Relaxed crystal structures

VCr2C2 (Cmcm), relaxed in PBEsol:
{"group": "Cmcm", "cell": {"a": 2.811, "b": 9.075, "c": 7.019}, "sites": [["V", "4c", 0, 0.9047, 0.25], ["Cr", "8f", 0, 0.6412, 0.0717], ["C", "4a", 0, 0, 0], ["C", "4c", 0, 0.2489, 0.25]]}
